Relaxed surfaces of SrMg8Zn4 (I4/mmm)

Miller indices refer to the conventional cell with roughly a = 9.9 Å, c = 5.7 Å. A slab's termination, or an adsorbate's site, needn't be the most stable one. Unless it was free, the lattice is the bulk crystal's, which may come from another functional.

A (321) slab (80 Mg, 10 Sr and 40 Zn atoms), relaxed in r2SCAN:
130
Lattice="14.826 0 0 -2.4627 14.8226 0 0 0 27.6752" pbc="T T F"
Zn 1.501 11.602 8.12
Zn 8.836 11.945 8.324
Mg 13.815 0.912 8.357
Mg 12.566 8.101 8.364
Mg 6.094 12.356 8.424
Mg 7.337 4.901 8.468
Sr 5.402 1.86 8.695
Mg 0.551 9.135 8.718
Sr 4.091 9.256 8.671
Mg 1.753 1.945 8.752
Mg 8.32 14.642 8.796
Mg -0.403 4.38 8.941
Mg 9.536 7.182 8.852
Mg -1.339 11.786 8.875
Mg 8.832 2.182 9.003
Mg 7.61 9.566 9.011
Zn 3.415 13.027 8.996
Zn 4.715 5.689 9.059
Zn 10.887 13.08 9.107
Zn 11.796 5.516 9.2
Mg 2.026 6.358 9.203
Mg 0.731 13.992 9.151
Mg 10.65 10.163 9.556
Mg 11.794 2.722 9.654
Zn 6.83 7.055 10.127
Zn 5.477 14.489 10.081
Zn -0.594 6.977 10.299
Zn -1.871 14.423 10.276
Mg 3.15 3.808 10.65
Mg 1.895 11.125 10.758
Mg 12.718 0.093 11.111
Mg 11.487 7.508 11.111
Mg -0.026 2.361 11.239
Mg 5.99 4.482 11.211
Mg -1.224 9.754 11.198
Mg 4.753 11.889 11.185
Zn 2.662 0.96 11.303
Zn 1.43 8.323 11.345
Zn 10.044 1.018 11.39
Sr 9.434 4.686 11.377
Mg 4.089 7.064 11.448
Zn 8.834 8.464 11.419
Sr 8.215 12.097 11.4
Mg 2.845 14.454 11.425
Mg 12.927 4.811 11.603
Mg 11.746 12.222 11.569
Mg 7.384 1.848 11.744
Mg 6.154 9.265 11.724
Mg -0.14 12.888 12.041
Mg 1.068 5.444 12.082
Zn 4.747 2.324 12.625
Zn 3.515 9.72 12.636
Zn 10.883 9.761 12.634
Zn 12.121 2.331 12.673
Mg 7.17 6.594 13.109
Mg 5.918 13.995 13.083
Mg 2.071 2.802 13.42
Mg 0.833 10.206 13.441
Mg 4.16 5.045 13.693
Mg 10.067 7.273 13.735
Mg 2.921 12.449 13.69
Sr 0 0 13.838
Zn -0.615 3.719 13.85
Zn 6.797 3.708 13.845
Sr -1.231 7.411 13.838
Zn 5.566 11.114 13.83
Zn 12.978 11.103 13.825
Mg 8.819 14.677 13.753
Mg 3.544 0.146 13.922
Mg 2.296 7.549 13.94
Mg 9.442 2.373 13.985
Mg 8.203 9.777 13.982
Mg 11.53 4.617 14.234
Mg 10.293 12.021 14.255
Mg 6.446 0.828 14.592
Mg 5.193 8.229 14.566
Zn 1.48 5.061 15.041
Zn 8.848 5.103 15.039
Zn 0.242 12.492 15.002
Zn 7.617 12.499 15.05
Mg 12.503 1.934 15.634
Mg 11.296 9.379 15.593
Mg 4.979 12.975 15.931
Mg 6.209 5.558 15.951
Mg 0.617 2.601 16.106
Mg -0.564 10.012 16.072
Mg 8.274 7.759 16.227
Mg 9.518 0.369 16.251
Sr 4.148 2.726 16.275
Zn 3.529 6.358 16.256
Zn 10.933 6.5 16.33
Sr 2.93 10.137 16.299
Zn 2.319 13.804 16.285
Mg 12.39 12.461 16.436
Zn 9.701 13.862 16.372
Mg 7.61 2.934 16.49
Mg 13.587 5.069 16.477
Mg 6.373 10.341 16.464
Mg 0.876 7.314 16.564
Mg -0.354 14.73 16.564
Mg 10.468 3.697 16.918
Mg 9.214 11.015 17.025
Zn 14.234 0.4 17.399
Zn 12.957 7.845 17.376
Zn 5.533 7.768 17.548
Zn 6.886 0.333 17.595
Mg 0.569 12.1 18.021
Mg 1.714 4.659 18.119
Mg 11.632 0.83 18.524
Mg 10.337 8.464 18.472
Zn 0.568 9.307 18.475
Zn 1.476 1.743 18.568
Zn 7.649 9.133 18.616
Zn 8.948 1.795 18.679
Mg 4.753 5.256 18.664
Mg 12.766 10.442 18.734
Mg 3.531 12.641 18.672
Mg 13.703 3.037 18.8
Mg 2.827 7.64 18.823
Mg 4.043 0.18 18.879
Mg 10.61 12.878 18.924
Sr 8.272 5.566 19.005
Mg 11.812 5.688 18.957
Sr 6.961 12.962 18.98
Mg 5.026 9.921 19.207
Mg 6.269 2.466 19.251
Mg -0.203 6.722 19.312
Mg -1.452 13.91 19.318
Zn 3.527 2.877 19.351
Zn 10.863 3.22 19.555
